Relaxed structures: C2/m TaSb2(001) on Ia-3 In2O3(110)

8 cells of TaSb2(001) on 2 of In2O3(110), with [100] along [001]; the film is strained by −0.9% and −2.3% in the plane and +1.2% along its normal. The learned potential PET-MAD placed the film on the substrate, for up to three pairs of terminations. DFT then relaxed up to 6 Å on each side of the interface, with the rest of the substrate held and the rest of the film rigid, and the same atoms of each slab alone.

The interface (96 In, 144 O, 64 Sb and 32 Ta atoms), relaxed in r2SCAN+rVV10:
336
Lattice="5.8603 8.2877 0 -11.7205 8.2877 0 0 0 48" pbc="T T F"
O -3.553 4.043 6.643
O -6.483 12.331 6.643
O -0.819 2.082 6.701
O -3.749 10.369 6.701
In 1.256 2.319 6.941
O -6.125 6.654 6.872
O 2.666 6.654 6.872
O -8.45 10.033 6.873
O 0.341 10.033 6.873
In -1.674 10.606 6.941
In -1.455 4.167 7.063
In -7.332 8.286 7.056
In 1.458 8.286 7.056
In -4.385 12.454 7.063
O 0.714 4.318 7.155
In -4.141 6.015 7.232
O -2.014 6.248 7.176
O -2.216 12.606 7.155
In -7.071 14.303 7.232
O -4.945 14.536 7.176
In -7.147 11.259 8.384
In 1.644 11.259 8.384
In -7.124 5.467 8.645
In 1.667 5.467 8.645
O -8.372 7.234 8.57
O 0.418 7.234 8.57
O -6.305 9.247 8.628
O 2.485 9.247 8.628
In -1.257 1.316 8.719
O -10.742 9.484 8.665
O -1.951 9.484 8.665
In -4.188 9.604 8.719
O -2.092 3.355 8.95
O -5.062 4.884 8.874
O -3.89 7.501 8.868
O 4.901 7.501 8.868
O -5.022 11.643 8.95
O -7.992 13.172 8.874
In -1.678 7.342 8.965
In -4.608 15.63 8.965
O 0.862 4.142 10.165
O -8.1 10.582 10.225
O 0.691 10.582 10.225
O -2.068 12.43 10.165
In -7.53 8.429 10.302
In 1.261 8.429 10.302
O -2.258 5.861 10.468
In -4.413 6.213 10.528
In 4.378 6.213 10.528
O -5.188 14.149 10.468
O -6.556 6.554 10.564
O 2.234 6.554 10.564
In -10.249 10.348 10.562
In -1.459 10.348 10.562
O -0.678 1.843 10.796
In -1.255 3.996 10.778
O -9.623 8.263 10.849
O -0.832 8.263 10.849
O -3.608 10.131 10.796
In -4.185 12.284 10.778
In -7.129 5.041 12.069
In 1.662 5.041 12.069
O -3.783 7.531 12.147
O 5.007 7.531 12.147
O -4.903 4.938 12.21
O -6.713 9.043 12.15
O 2.077 9.043 12.15
O -7.833 13.225 12.21
In -1.662 6.974 12.31
In -7.522 11.118 12.31
In 1.269 11.118 12.31
In -4.592 15.261 12.31
O -2.501 3.239 12.41
O -5.431 11.527 12.41
O 1.973 2.9 12.47
O -0.429 5.159 12.474
O -0.957 11.188 12.47
O -3.36 13.447 12.474
In -1.662 1.175 12.551
In -4.592 9.463 12.551
O -6.818 6.181 13.845
O 1.973 6.181 13.845
O -9.481 8.175 13.781
O -0.69 8.175 13.781
In -4.592 6.355 13.864
In 4.199 6.355 13.864
O -0.429 2.224 14.041
O -3.359 10.512 14.041
In -1.465 4.144 14.104
In -7.325 8.288 14.104
In 1.465 8.288 14.104
In -4.395 12.431 14.104
O -2.501 6.064 14.168
O -5.431 14.351 14.168
In -10.059 10.221 14.345
In -1.269 10.221 14.345
O -5.17 8.401 14.428
O 3.62 8.401 14.428
O -7.833 10.394 14.364
O 0.957 10.394 14.364
O -2.501 3.129 15.735
O -4.903 5.387 15.739
In -10.059 7.113 15.658
In -1.269 7.113 15.658
O -5.431 11.416 15.735
O -7.833 13.675 15.739
O -0.429 5.049 15.799
O -3.36 13.336 15.799
In -1.269 1.314 15.899
In -7.129 5.458 15.899
In 1.662 5.458 15.899
In -4.199 9.601 15.899
O 1.973 3.35 15.999
O -0.957 11.638 15.999
In -4.592 3.247 16.139
O -7.937 7.533 16.059
O 0.853 7.533 16.059
O -10.867 9.045 16.062
O -2.077 9.045 16.062
In -7.522 11.534 16.139
O -2.24 6.439 17.434
O -5.007 8.286 17.37
O 3.783 8.286 17.37
O -5.17 14.727 17.434
In -1.662 4.283 17.453
In -4.592 12.57 17.453
O -8.1 10.023 17.629
O 0.69 10.023 17.629
In 1.465 2.072 17.693
In -4.395 6.216 17.693
In 4.395 6.216 17.693
In -1.465 10.36 17.693
O -0.69 2.408 17.757
O -3.62 10.696 17.757
In -7.129 8.149 17.934
In 1.662 8.149 17.934
O -3.783 4.146 18.017
O -6.551 5.992 17.953
O 2.24 5.992 17.953
O -6.714 12.434 18.017
In -1.269 0.897 19.247
In -4.199 9.185 19.247
O 2.077 3.387 19.324
O -0.853 4.899 19.328
O -0.853 11.675 19.324
O -3.783 13.186 19.328
O -10.763 9.082 19.388
O -1.973 9.082 19.388
In -1.662 6.974 19.488
In -7.522 11.118 19.488
In 1.269 11.118 19.488
In -4.592 15.261 19.488
O -3.887 7.044 19.647
O 4.903 7.044 19.647
O -8.361 7.383 19.587
O 0.429 7.383 19.587
In -7.522 5.319 19.728
In 1.269 5.319 19.728
O -6.29 9.303 19.651
O 2.501 9.303 19.651
O -0.957 2.037 21.022
In 1.269 2.211 21.041
O -3.62 4.031 20.959
O -3.887 10.325 21.022
In -1.662 10.498 21.041
O -6.551 12.319 20.959
O -6.29 6.368 21.218
O 2.501 6.368 21.218
In -1.465 4.144 21.282
In -7.325 8.288 21.282
In 1.465 8.288 21.282
O -8.361 10.208 21.346
O 0.429 10.208 21.346
In -4.395 12.431 21.282
In -4.199 6.077 21.522
O -1.973 6.25 21.541
In -7.129 14.364 21.522
O -4.903 14.538 21.541
O 0.69 4.257 21.605
O -2.24 12.545 21.605
In -7.154 11.275 22.832
O 0.442 7.292 22.916
O -10.705 9.483 22.897
O -2.007 9.49 22.883
In 1.665 11.229 22.861
In -1.266 1.303 23.046
In 1.647 5.479 23.048
O -8.322 7.259 23.011
O -6.327 9.202 23.001
O 2.475 9.203 23.044
In -4.255 9.547 22.958
In -7.117 5.435 23.089
O -2.039 3.362 23.159
O -3.894 7.451 23.25
O 4.887 7.503 23.172
O -5.064 11.754 23.21
O -4.996 4.858 23.278
In -10.428 7.384 23.302
In -1.639 7.389 23.272
O -7.961 13.204 23.288
O 0.988 4.098 24.582
O 0.497 10.582 24.628
O -2.121 12.461 24.634
O -2.141 5.852 24.734
In -7.407 8.398 24.729
In 1.214 8.499 24.673
O -7.997 10.581 24.743
In -10.163 10.334 24.788
In -1.584 10.33 24.818
In -4.313 6.101 24.875
In 4.316 6.298 24.866
O 2.159 6.611 24.945
O -3.762 10.16 24.897
O -5.245 14.335 24.889
In -1.289 3.909 25.026
O -6.426 6.529 24.976
In -4.251 12.424 25.012
O -0.525 1.786 25.075
O -0.878 8.243 25.198
O -9.537 8.338 25.319
O -2.921 2.793 25.806
In 1.717 5.066 26.37
In -7.191 5.165 26.535
In -1.436 6.767 26.599
O 4.447 7.653 26.628
O -6.336 8.899 26.727
In 1.047 11.4 26.654
O -7.868 13.449 26.718
In -4.724 15.489 26.742
O -4.013 5.186 26.787
O 1.649 8.838 26.848
In -4.282 9.677 26.773
In -7.339 11.011 26.764
O -5.33 11.741 26.797
In -1.67 1.485 26.863
O -0.395 4.751 26.862
O -3.499 13.442 26.86
O -2.151 10.338 26.951
O 1.517 3.022 27.392
O -4.25 7.622 27.458
Ta 4.435 6.56 28.298
Ta -4.644 13.051 28.429
Ta -3.407 6.081 28.484
Ta -5.979 7.86 28.541
Ta -0.093 3.568 28.581
Ta 1.19 9.089 28.623
Ta -1.359 10.991 28.558
Ta -9.198 10.142 28.733
Sb -2.91 3.115 29.236
Sb 1.587 6.199 29.157
Sb -8.733 7.235 29.159
Sb -0.019 0.81 29.303
Sb -5.888 5.098 29.407
Sb -1.462 8.244 29.358
Sb -4.364 10.332 29.465
Sb -7.343 12.279 29.461
Sb -1.272 5.398 30.672
Sb 3.15 8.473 30.706
Sb -2.73 12.674 30.75
Sb -7.127 9.504 30.789
Sb -5.642 14.653 30.811
Sb 1.623 3.334 30.933
Sb -4.202 7.482 30.926
Sb 0.259 10.575 30.991
Ta -1.058 2.572 31.377
Ta -3.945 4.68 31.448
Ta 3.35 5.703 31.417
Ta -6.907 6.748 31.434
Ta 0.432 7.749 31.404
Ta -9.838 8.772 31.416
Ta -2.459 9.875 31.444
Ta -5.44 11.896 31.469
Sb -0.089 0.809 33.431
Sb -3.019 2.881 33.431
Sb -5.949 4.953 33.431
Sb 1.376 5.989 33.431
Sb -8.88 7.025 33.431
Sb -1.554 8.061 33.431
Sb -4.484 10.133 33.431
Sb -7.415 12.205 33.431
Sb -0.206 3.783 33.93
Sb -3.136 5.855 33.93
Sb 4.189 6.891 33.93
Sb -6.066 7.927 33.93
Sb 1.259 8.963 33.93
Sb -8.996 9.999 33.93
Sb -1.671 11.035 33.93
Sb -4.601 13.107 33.93
Ta 0.749 2.019 35.933
Ta -2.181 4.09 35.933
Ta -5.111 6.162 35.933
Ta 2.214 7.198 35.933
Ta -8.041 8.234 35.933
Ta -0.716 9.27 35.933
Ta -3.646 11.342 35.933
Ta -6.576 13.414 35.933
Sb 2.433 4.371 36.509
Sb -0.497 6.443 36.509
Sb -3.427 8.515 36.509
Sb 3.898 9.551 36.509
Sb -6.357 10.587 36.509
Sb 0.968 11.623 36.509
Sb -1.962 13.695 36.509
Sb -4.892 15.767 36.509
Sb -0.311 3.62 38.152
Sb -3.241 5.692 38.152
Sb 4.084 6.728 38.152
Sb -6.171 7.764 38.152
Sb 1.154 8.8 38.152
Sb -9.101 9.836 38.152
Sb -1.776 10.872 38.152
Sb -4.706 12.944 38.152
Ta -0.106 0.792 38.688
Ta -3.036 2.864 38.688
Ta -5.966 4.936 38.688
Ta 1.359 5.972 38.688
Ta -8.896 7.008 38.688
Ta -1.571 8.044 38.688
Ta -4.501 10.116 38.688
Ta -7.431 12.188 38.688
Sb 2.253 4.136 40.705
Sb -0.677 6.208 40.705
Sb -3.607 8.28 40.705
Sb 3.718 9.316 40.705
Sb -6.537 10.351 40.705
Sb 0.788 11.387 40.705
Sb -2.142 13.459 40.705
Sb -5.072 15.531 40.705
Sb 0.579 1.766 41.393
Sb -2.351 3.838 41.393
Sb -5.281 5.91 41.393
Sb 2.045 6.946 41.393
Sb -8.211 7.981 41.393
Sb -0.886 9.018 41.393
Sb -3.816 11.089 41.393
Sb -6.746 13.161 41.393

The strained slab of C2/m TaSb2(001) alone (64 Sb and 32 Ta atoms), relaxed in r2SCAN+rVV10:
96
Lattice="5.8603 8.2877 0 -11.7205 8.2877 0 0 0 25.6" pbc="T T F"
Sb -0.069 0.899 6.485
Sb -2.999 2.971 6.485
Sb -5.93 5.043 6.486
Sb 1.396 6.079 6.485
Sb -8.86 7.114 6.486
Sb -1.534 8.15 6.485
Sb -4.465 10.222 6.485
Sb -7.395 12.294 6.485
Ta -0.303 3.678 6.629
Ta -3.233 5.75 6.629
Ta 4.092 6.786 6.629
Ta -6.163 7.822 6.629
Ta 1.162 8.858 6.629
Ta -9.093 9.894 6.629
Ta -1.768 10.93 6.629
Ta -4.698 13.001 6.629
Sb 1.68 3.374 8.552
Sb -1.25 5.446 8.552
Sb -4.181 7.517 8.552
Sb 3.145 8.553 8.552
Sb -7.111 9.589 8.552
Sb 0.215 10.625 8.552
Sb -2.716 12.697 8.552
Sb -5.646 14.769 8.552
Ta -1.056 2.611 8.973
Ta -3.986 4.683 8.973
Ta 3.34 5.719 8.973
Ta -6.916 6.755 8.973
Ta 0.41 7.791 8.973
Ta -9.846 8.827 8.973
Ta -2.521 9.863 8.973
Ta -5.451 11.935 8.973
Sb -0.107 0.835 11.041
Sb -3.037 2.906 11.041
Sb -5.967 4.978 11.041
Sb 1.358 6.014 11.041
Sb -8.897 7.05 11.041
Sb -1.572 8.086 11.041
Sb -4.502 10.158 11.041
Sb -7.432 12.23 11.041
Sb -0.224 3.808 11.54
Sb -3.154 5.88 11.54
Sb 4.172 6.916 11.54
Sb -6.084 7.952 11.54
Sb 1.242 8.988 11.54
Sb -9.014 10.024 11.54
Sb -1.689 11.06 11.54
Sb -4.619 13.132 11.54
Ta 0.731 2.044 13.543
Ta -2.199 4.116 13.543
Ta -5.129 6.188 13.543
Ta 2.196 7.224 13.543
Ta -8.059 8.26 13.543
Ta -0.734 9.296 13.543
Ta -3.664 11.367 13.543
Ta -6.594 13.439 13.543
Sb 2.415 4.397 14.119
Sb -0.515 6.469 14.119
Sb -3.445 8.54 14.119
Sb 3.88 9.576 14.119
Sb -6.375 10.612 14.119
Sb 0.95 11.648 14.119
Sb -1.98 13.72 14.119
Sb -4.91 15.792 14.119
Sb -0.329 3.645 15.762
Sb -3.259 5.717 15.762
Sb 4.067 6.753 15.762
Sb -6.189 7.789 15.762
Sb 1.136 8.825 15.762
Sb -9.119 9.861 15.762
Sb -1.794 10.897 15.762
Sb -4.724 12.969 15.762
Ta -0.124 0.818 16.298
Ta -3.054 2.89 16.298
Ta -5.984 4.962 16.298
Ta 1.341 5.997 16.298
Ta -8.914 7.033 16.298
Ta -1.589 8.069 16.298
Ta -4.519 10.141 16.298
Ta -7.449 12.213 16.298
Sb 2.235 4.161 18.315
Sb -0.695 6.233 18.315
Sb -3.625 8.305 18.315
Sb 3.7 9.341 18.315
Sb -6.555 10.377 18.315
Sb 0.77 11.413 18.315
Sb -2.16 13.485 18.315
Sb -5.09 15.556 18.315
Sb 0.562 1.791 19.003
Sb -2.369 3.863 19.003
Sb -5.299 5.935 19.003
Sb 2.027 6.971 19.003
Sb -8.229 8.007 19.003
Sb -0.903 9.043 19.003
Sb -3.834 11.115 19.003
Sb -6.764 13.186 19.003

The interface (96 In, 144 O, 64 Sb and 32 Ta atoms), relaxed in r2SCAN+rVV10:
336
Lattice="5.8603 8.2877 0 -11.7205 8.2877 0 0 0 50.4" pbc="T T F"
O 0.902 1.306 7.691
O -8.47 7.02 7.683
O 0.32 7.02 7.683
O -2.028 9.594 7.691
O -6.302 9.345 7.791
O 2.488 9.345 7.791
In -3.992 3.086 7.907
O -1.945 3.384 7.937
O -5.127 4.838 7.861
In -6.922 11.373 7.907
O -4.875 11.672 7.937
O -8.057 13.126 7.861
In -1.245 1.299 7.991
In -7.1 5.518 7.957
In 1.691 5.518 7.957
O -3.79 7.516 7.981
O 5 7.516 7.981
In -4.175 9.586 7.991
In -10.474 7.495 8.129
In -1.684 7.495 8.129
O 0.865 4.147 9.272
In -7.508 8.443 9.308
In 1.282 8.443 9.308
O -2.065 12.435 9.272
O -8.117 10.607 9.428
O 0.674 10.607 9.428
In -4.367 6.233 9.548
In -7.297 14.521 9.548
In 1.469 2.082 9.606
O -2.239 5.867 9.56
In -1.461 10.369 9.606
O -5.169 14.155 9.56
O -6.5 6.598 9.703
O 2.29 6.598 9.703
In -1.246 4.022 9.855
In -4.176 12.309 9.855
O -0.659 1.901 9.989
O -9.587 8.3 9.958
O -0.797 8.3 9.958
O -3.589 10.189 9.989
In -7.112 5.042 11.192
In 1.678 5.042 11.192
O -6.718 9.045 11.248
O 2.072 9.045 11.248
O -4.901 4.952 11.267
O -3.775 7.529 11.252
O 5.016 7.529 11.252
O -7.832 13.239 11.267
In -1.663 6.976 11.418
In -4.593 15.264 11.418
O -2.512 3.258 11.52
In -7.524 11.123 11.455
In 1.266 11.123 11.455
O -5.442 11.546 11.52
O 1.969 2.919 11.582
O -0.416 5.165 11.569
O -0.962 11.207 11.582
O -3.346 13.452 11.569
In -4.609 9.459 11.679
In 4.182 9.459 11.679
O -6.818 6.181 12.945
O 1.973 6.181 12.945
O -9.481 8.175 12.882
O -0.69 8.175 12.882
In -4.592 6.355 12.964
In 4.199 6.355 12.964
O -0.429 2.224 13.141
O -3.359 10.512 13.141
In -1.465 4.144 13.205
In -7.325 8.288 13.205
In 1.465 8.288 13.205
In -4.395 12.431 13.205
O -2.501 6.064 13.269
O -5.431 14.351 13.269
In -10.059 10.221 13.446
In -1.269 10.221 13.446
O -5.17 8.401 13.528
O 3.62 8.401 13.528
O -7.833 10.394 13.465
O 0.957 10.394 13.465
O -2.501 3.129 14.836
O -4.903 5.387 14.84
In -10.059 7.113 14.759
In -1.269 7.113 14.759
O -5.431 11.416 14.836
O -7.833 13.675 14.84
O -0.429 5.049 14.9
O -3.36 13.336 14.9
In -1.269 1.314 14.999
In -7.129 5.458 14.999
In 1.662 5.458 14.999
In -4.199 9.601 14.999
O 1.973 3.35 15.099
O -0.957 11.638 15.099
In -4.592 3.247 15.24
O -7.937 7.533 15.159
O 0.853 7.533 15.159
O -10.867 9.045 15.163
O -2.077 9.045 15.163
In -7.522 11.534 15.24
O -2.24 6.439 16.534
O -5.007 8.286 16.47
O 3.783 8.286 16.47
O -5.17 14.727 16.534
In -1.662 4.283 16.553
In -4.592 12.57 16.553
O -8.1 10.023 16.73
O 0.69 10.023 16.73
In 1.465 2.072 16.794
In -4.395 6.216 16.794
In 4.395 6.216 16.794
In -1.465 10.36 16.794
O -0.69 2.408 16.858
O -3.62 10.696 16.858
In -7.129 8.149 17.034
In 1.662 8.149 17.034
O -3.783 4.146 17.117
O -6.551 5.992 17.053
O 2.24 5.992 17.053
O -6.714 12.434 17.117
In -1.269 0.897 18.347
In -4.199 9.185 18.347
O 2.077 3.387 18.424
O -0.853 4.899 18.428
O -0.853 11.675 18.424
O -3.783 13.186 18.428
O -10.763 9.082 18.488
O -1.973 9.082 18.488
In -1.662 6.974 18.588
In -7.522 11.118 18.588
In 1.269 11.118 18.588
In -4.592 15.261 18.588
O -3.887 7.044 18.748
O 4.903 7.044 18.748
O -8.361 7.383 18.688
O 0.429 7.383 18.688
In -7.522 5.319 18.829
In 1.269 5.319 18.829
O -6.29 9.303 18.752
O 2.501 9.303 18.752
O -0.957 2.037 20.123
In 1.269 2.211 20.142
O -3.62 4.031 20.059
O -3.887 10.325 20.123
In -1.662 10.498 20.142
O -6.551 12.319 20.059
O -6.29 6.368 20.319
O 2.501 6.368 20.319
In -1.465 4.144 20.382
In -7.325 8.288 20.382
In 1.465 8.288 20.382
O -8.361 10.208 20.446
O 0.429 10.208 20.446
In -4.395 12.431 20.382
In -4.199 6.077 20.623
O -1.973 6.25 20.642
In -7.129 14.364 20.623
O -4.903 14.538 20.642
O 0.69 4.257 20.706
O -2.24 12.545 20.706
In -4.199 2.969 21.936
In -7.129 11.257 21.936
O -8.361 7.272 22.013
O 0.429 7.272 22.013
O -10.763 9.531 22.017
O -1.973 9.531 22.017
O -6.29 9.192 22.077
O 2.501 9.192 22.077
In -1.269 1.314 22.177
In -7.129 5.458 22.177
In 1.662 5.458 22.177
In -4.199 9.601 22.177
O -2.077 3.389 22.336
O -5.007 4.901 22.34
O -3.887 7.494 22.276
O 4.903 7.494 22.276
O -5.007 11.677 22.336
O -7.937 13.189 22.34
In -10.452 7.391 22.417
In -1.662 7.391 22.417
O 0.856 4.135 23.705
In -7.514 8.423 23.725
In 1.269 8.416 23.711
O -8.08 10.547 23.702
O 0.711 10.564 23.718
O -2.08 12.471 23.718
O -2.265 5.908 23.948
In -1.456 10.386 23.934
O -5.196 14.185 23.922
In 1.46 2.062 23.964
In -4.396 6.212 23.976
In 4.38 6.209 23.955
O -6.525 6.587 24.051
O 2.242 6.555 24.06
O -0.71 1.815 24.207
In -1.291 4.007 24.208
O -3.625 10.119 24.22
In -4.218 12.299 24.19
O -9.636 8.295 24.279
O -0.856 8.312 24.257
In 1.649 5.002 25.56
In -7.175 5.099 25.604
O -7.82 13.184 25.637
O -4.958 4.919 25.664
In -1.615 7.035 25.747
O 2.033 9.029 25.699
In -7.5 11.1 25.693
In 1.257 11.107 25.743
In -4.604 15.291 25.727
O -2.545 3.234 25.85
O -3.768 7.446 25.84
O 4.993 7.432 25.764
O -6.743 9.054 25.777
In -4.625 9.408 25.931
In 4.138 9.389 25.925
O -0.902 11.19 25.903
O -5.443 11.532 25.883
O -3.449 13.488 25.934
O -0.484 5.205 25.953
O -9.626 11.106 25.96
O -0.698 8.329 27.113
O -0.452 2.076 27.177
O -9.537 8.086 27.215
O 2.05 6.158 27.279
In 4.152 6.205 27.335
O -3.457 10.356 27.339
In -4.705 6.138 27.418
In -1.369 3.939 27.55
In -7.461 7.67 27.489
In 1.331 8.096 27.506
In -4.237 12.305 27.519
In -10.233 10.018 27.734
In -1.436 10.213 27.666
O -5.515 14.089 28.036
O 3.529 8.335 28.111
O 1 10.44 28.061
O -2.049 12.622 28.169
O -2 6.787 28.945
O -7.485 10.729 28.855
O -4.82 8.679 29
Ta -0.971 5.444 29.921
Ta -3.65 7.308 29.902
Ta 3.967 8.259 29.947
Ta -6.463 9.327 29.863
Ta 0.695 10.478 29.926
Ta -9.075 11.272 29.934
Ta -5.244 14.683 29.885
Ta -1.98 12.385 29.994
Sb -0.376 2.439 30.447
Sb 0.983 7.609 30.484
Sb -4.799 11.758 30.453
Sb -7.829 13.772 30.547
Sb -3.498 4.421 30.603
Sb -6.376 6.438 30.608
Sb -9.279 8.523 30.552
Sb -1.965 9.57 30.619
Sb 1.175 4.708 32.006
Sb 2.673 9.896 32.047
Sb -3.235 14.028 32.088
Sb -4.701 8.846 32.242
Sb -1.791 6.77 32.278
Sb -7.577 10.866 32.255
Sb -0.282 11.939 32.3
Sb -6.123 16.102 32.29
Ta -1.548 3.967 32.696
Ta -4.491 6.043 32.73
Ta 2.864 7.085 32.669
Ta -7.4 8.088 32.704
Ta -0.071 9.14 32.715
Ta -10.312 10.177 32.704
Ta -3.01 11.21 32.712
Ta -5.948 13.292 32.683
Sb -0.603 2.192 34.715
Sb -3.533 4.264 34.715
Sb -6.463 6.335 34.715
Sb 0.862 7.372 34.715
Sb -9.393 8.408 34.715
Sb -2.068 9.443 34.715
Sb -4.998 11.515 34.715
Sb -7.928 13.587 34.715
Sb -0.69 5.145 35.214
Sb -3.621 7.217 35.214
Sb 3.705 8.253 35.214
Sb -6.551 9.289 35.214
Sb 0.775 10.325 35.214
Sb -9.481 11.361 35.214
Sb -2.155 12.397 35.214
Sb -5.086 14.469 35.214
Ta 0.258 3.385 37.217
Ta -2.672 5.457 37.217
Ta -5.603 7.529 37.217
Ta 1.723 8.565 37.217
Ta -8.533 9.601 37.217
Ta -1.207 10.637 37.217
Ta -4.138 12.709 37.217
Ta -7.068 14.781 37.217
Sb -2.481 2.649 37.794
Sb -5.411 4.721 37.794
Sb 1.915 5.757 37.794
Sb -8.341 6.793 37.794
Sb -1.015 7.829 37.794
Sb -11.271 8.865 37.794
Sb -3.946 9.901 37.794
Sb -6.876 11.973 37.794
Sb -0.809 4.991 39.436
Sb -3.74 7.063 39.436
Sb 3.586 8.099 39.436
Sb -6.67 9.135 39.436
Sb 0.656 10.171 39.436
Sb -9.6 11.207 39.436
Sb -2.275 12.243 39.436
Sb -5.205 14.315 39.436
Ta -0.613 2.17 39.972
Ta -3.544 4.242 39.972
Ta -6.474 6.314 39.972
Ta 0.852 7.35 39.972
Ta -9.404 8.386 39.972
Ta -2.078 9.422 39.972
Ta -5.008 11.494 39.972
Ta -7.939 13.566 39.972
Sb -2.643 2.401 41.989
Sb -5.573 4.473 41.989
Sb 1.752 5.509 41.989
Sb -8.503 6.545 41.989
Sb -1.178 7.581 41.989
Sb -11.433 8.617 41.989
Sb -4.108 9.653 41.989
Sb -7.038 11.724 41.989
Sb 0.076 3.141 42.678
Sb -2.854 5.213 42.678
Sb -5.784 7.285 42.678
Sb 1.541 8.321 42.678
Sb -8.715 9.357 42.678
Sb -1.389 10.393 42.678
Sb -4.319 12.464 42.678
Sb -7.25 14.536 42.678
